Relaxed structures: I4/mmm In(001) on I4/mcm Ba3TiS5(001)

13 cells of In(001) on 2 of Ba3TiS5(001), with [2-30] along [110]; the film is strained by +0.0% and +0.0% in the plane and +0.4% along its normal. The learned potential PET-MAD placed the film on the substrate, for up to three pairs of terminations. DFT then relaxed up to 6 Å on each side of the interface, with the rest of the substrate held and the rest of the film rigid, and the same atoms of each slab alone.

The interface (Ba36In65S60Ti12), relaxed in r2SCAN+rVV10:
173
Lattice="8.4275 8.4275 0 -8.4275 8.4275 0 0 0 46.08" pbc="T T F"
S 3.976 4.101 6.514
S 3.977 12.528 6.514
Ba -4.958 6.873 6.79
Ba 3.47 6.873 6.79
Ba 1.349 3.05 6.902
Ba 1.348 11.477 6.902
S 1.265 5.568 8.695
S -5.768 9.343 8.654
S 2.66 9.343 8.654
S 1.265 13.995 8.695
S -1.123 2.8 8.841
S -1.123 11.228 8.841
S -2.869 7.115 8.905
S 5.559 7.115 8.905
Ba -4.102 4.189 10.105
Ti 0.04 4.239 10.081
Ti -4.267 8.4 10.087
Ti 4.16 8.4 10.087
Ba -4.102 12.616 10.105
Ti 0.041 12.666 10.081
Ba -0.039 8.429 10.394
Ba 8.389 8.429 10.394
S 1.359 3.022 11.448
S -3.065 9.736 11.446
S 5.363 9.736 11.446
S 1.359 11.449 11.448
S -1.237 5.414 11.517
S -5.434 7.146 11.528
S 2.994 7.146 11.528
S -1.237 13.841 11.517
S 0 0 13.582
Ba -1.36 2.854 13.582
S -4.214 4.214 13.582
S 4.214 4.214 13.582
Ba 1.36 5.574 13.582
Ba -2.854 7.067 13.582
Ba 5.574 7.067 13.582
S 0 8.427 13.582
Ba -5.574 9.787 13.582
Ba 2.854 9.787 13.582
Ba -1.36 11.281 13.582
Ba 1.36 14.001 13.582
S 1.257 2.957 15.689
S -1.257 5.47 15.689
S -5.47 7.171 15.689
S 2.957 7.171 15.689
S -2.957 9.684 15.689
S 5.47 9.684 15.689
S 1.257 11.385 15.689
S -1.257 13.898 15.689
Ba 0 0 17.049
Ba -4.214 4.214 17.049
Ti 0 4.214 17.049
Ba 4.214 4.214 17.049
Ti -4.214 8.427 17.049
Ba 0 8.427 17.049
Ti 4.214 8.427 17.049
Ti 0 12.641 17.049
S -1.257 2.957 18.408
S 1.257 5.47 18.408
S -2.957 7.171 18.408
S 5.47 7.171 18.408
S -5.47 9.684 18.408
S 2.957 9.684 18.408
S -1.257 11.385 18.408
S 1.257 13.898 18.408
S 0 0 20.516
Ba 1.36 2.854 20.516
S -4.214 4.214 20.516
S 4.214 4.214 20.516
Ba -1.36 5.574 20.516
Ba -5.574 7.067 20.516
Ba 2.854 7.067 20.516
S 0 8.427 20.516
Ba -2.854 9.787 20.516
Ba 5.574 9.787 20.516
Ba 1.36 11.281 20.516
Ba -1.36 14.001 20.516
S -1.213 2.98 22.614
S 1.299 5.429 22.612
S 5.396 7.143 22.649
S -5.462 9.669 22.591
S 2.979 9.682 22.572
S -1.218 11.414 22.61
S 1.288 13.873 22.625
S -3.044 7.148 22.658
Ba -0.052 8.417 23.723
Ba 8.388 8.412 23.738
Ba -4.149 4.177 23.794
Ba -4.156 12.594 23.784
Ti 0.05 4.206 24.038
Ti 4.166 8.444 24.03
Ti 0.036 12.641 24.042
Ti -4.273 8.438 24.059
S -2.963 9.793 25.25
S 5.463 9.788 25.24
S -1.156 5.611 25.272
S -1.175 14.016 25.305
S 1.417 2.985 25.392
S 2.68 7.406 25.412
S 1.4 11.404 25.376
S -5.73 7.392 25.469
Ba 1.196 5.457 27.29
Ba -5.135 9.821 27.435
Ba 3.232 9.809 27.357
Ba 1.157 13.826 27.369
S 3.982 4.342 28.01
S 4.023 12.768 27.97
In -2.187 12.405 29.195
In -3.826 6.483 29.334
In -1.376 15.323 29.816
In 0.479 2.473 29.858
In 0.548 8.074 29.931
In -2.321 9.227 29.888
In 0.634 11.17 29.917
In -6.862 7.868 30.048
In 6.079 9.857 30.023
In 3.758 7.418 30.212
In -0.956 5.353 30.265
In 3.626 11.763 30.372
In 2.877 4.402 30.471
In -3.518 11.249 32.032
In -5.321 5.766 32.114
In 0.191 13.486 32.087
In 5.526 5.728 32.219
In -4.993 8.768 32.266
In 2.29 9.524 32.293
In -2.567 3.895 32.451
In 1.298 6.438 32.534
In -1.97 7.318 32.487
In -0.71 10.309 32.465
In 8.399 8.453 32.554
In 0.639 3.26 32.719
In 5.235 8.865 32.726
In -1.423 1.804 34.906
In 2.466 4.397 34.906
In -0.775 5.045 34.906
In -4.016 5.694 34.906
In 6.356 6.99 34.906
In 3.115 7.639 34.906
In -0.127 8.287 34.906
In -3.368 8.935 34.906
In -6.609 9.583 34.906
In 3.763 10.88 34.906
In 0.522 11.528 34.906
In -2.72 12.176 34.906
In 1.17 14.77 34.906
In 0.516 3.102 37.272
In -2.725 3.75 37.272
In 4.406 5.695 37.272
In 1.164 6.343 37.272
In -2.077 6.991 37.272
In -5.318 7.64 37.272
In 5.054 8.936 37.272
In 1.813 9.584 37.272
In -1.428 10.233 37.272
In -4.67 10.881 37.272
In 2.461 12.826 37.272
In -0.78 13.474 37.272
In -0.132 16.715 37.272
In -1.425 1.805 39.638
In 2.465 4.399 39.638
In -0.776 5.047 39.638
In -4.018 5.695 39.638
In 6.355 6.992 39.638
In 3.113 7.64 39.638
In -0.128 8.288 39.638
In -3.369 8.936 39.638
In -6.611 9.585 39.638
In 3.762 10.881 39.638
In 0.52 11.529 39.638
In -2.721 12.178 39.638
In 1.169 14.771 39.638

The strained slab of I4/mmm In(001) alone (In65), relaxed in r2SCAN+rVV10:
65
Lattice="8.4275 8.4275 0 -8.4275 8.4275 0 0 0 23.04" pbc="T T F"
In -1.167 1.952 6.677
In 2.722 4.545 6.677
In -0.519 5.193 6.677
In -3.76 5.841 6.677
In 6.612 7.138 6.677
In 3.37 7.786 6.677
In 0.129 8.434 6.677
In -3.112 9.083 6.677
In -6.354 9.731 6.677
In 4.019 11.027 6.677
In 0.777 11.676 6.677
In -2.464 12.324 6.677
In 1.426 14.917 6.677
In 0.778 3.248 9.052
In -2.463 3.897 9.052
In 4.668 5.841 9.052
In 1.426 6.49 9.052
In -1.815 7.138 9.052
In -5.056 7.786 9.052
In -8.298 8.434 9.052
In 5.316 9.083 9.052
In 2.075 9.731 9.052
In -1.167 10.379 9.052
In -4.408 11.027 9.052
In 2.723 12.972 9.052
In -0.518 13.62 9.052
In -1.169 1.958 11.507
In 2.721 4.551 11.507
In -0.52 5.199 11.507
In -3.761 5.847 11.507
In 6.611 7.144 11.507
In 3.369 7.792 11.507
In 0.128 8.44 11.507
In -3.113 9.089 11.507
In -6.355 9.737 11.507
In 4.018 11.034 11.507
In 0.776 11.682 11.507
In -2.465 12.33 11.507
In 1.425 14.923 11.507
In 0.771 3.255 13.872
In -2.47 3.904 13.872
In 4.661 5.848 13.872
In 1.419 6.497 13.872
In -1.822 7.145 13.872
In -5.063 7.793 13.872
In -8.305 8.441 13.872
In 5.309 9.09 13.872
In 2.067 9.738 13.872
In -1.174 10.386 13.872
In -4.415 11.034 13.872
In 2.716 12.979 13.872
In -0.526 13.628 13.872
In -1.17 1.959 16.238
In 2.72 4.552 16.238
In -0.521 5.2 16.238
In -3.763 5.849 16.238
In 6.609 7.145 16.238
In 3.368 7.793 16.238
In 0.127 8.442 16.238
In -3.115 9.09 16.238
In -6.356 9.738 16.238
In 4.016 11.035 16.238
In 0.775 11.683 16.238
In -2.466 12.331 16.238
In 1.423 14.924 16.238
